Relaxed point defects in Ca2PtCu (P21/m)

Each is one defect in a periodic cell, named by the atoms that it adds and removes. Nearby atoms may have rearranged, and its site needn't be the most stable one. Unless it was free, the lattice is the bulk crystal's, which may come from another functional.

One Cu vacancy (Ca24Cu11Pt12), relaxed in r2SCAN:
47
Lattice="5.7105 -8.5031 -0.0216 -8.4779 0 7.6429 -8.6536 0 -7.5781" pbc="T T T"
Pt -4.433 -5.329 -5.925
Cu -5.765 -7.444 -5.444
Cu -5.755 -3.212 -5.43
Ca -2.962 -3.212 -4.376
Ca -3.051 -7.442 -4.331
Ca -8.683 -3.189 -4.345
Ca -5.715 -5.322 -3.179
Ca -11.425 -1.062 -3.156
Ca -5.678 -1.091 -3.228
Cu -2.927 -1.053 -2.157
Cu -8.636 -5.323 -2.097
Cu -2.919 -5.319 -2.14
Cu -8.631 -1.061 -2.118
Pt 1.469 -7.441 -1.699
Pt -4.214 -3.186 -1.654
Pt -9.935 -7.441 -1.587
Pt -4.246 -7.44 -1.621
Pt -9.934 -3.194 -1.623
Ca -1.402 -7.441 -0.516
Ca 4.316 -7.441 -0.514
Ca -12.824 -3.211 -0.453
Ca -7.108 -3.176 -0.481
Ca -1.398 -3.181 -0.495
Ca -7.143 -7.443 -0.367
Ca -10 -5.299 0.549
Ca -4.305 -5.298 0.52
Ca 1.391 -5.32 0.491
Ca -10.022 -1.075 0.54
Ca -4.31 -1.059 0.509
Ca -15.715 -1.084 0.576
Pt -1.495 -5.316 1.666
Pt -7.138 -5.233 1.663
Pt -12.858 -1.148 1.687
Pt -7.205 -1.055 1.685
Pt -1.487 -1.055 1.677
Cu -2.807 -7.44 2.149
Cu -8.518 -3.179 2.184
Cu -2.788 -3.181 2.163
Ca -5.833 -7.44 3.174
Ca -0.034 -7.442 3.238
Ca -5.73 -3.167 3.249
Ca -8.445 -5.284 4.398
Ca -2.762 -5.327 4.391
Ca -8.473 -1.049 4.416
Cu -5.7 -5.319 5.469
Cu -5.694 -1.057 5.505
Pt -6.995 -3.186 5.98
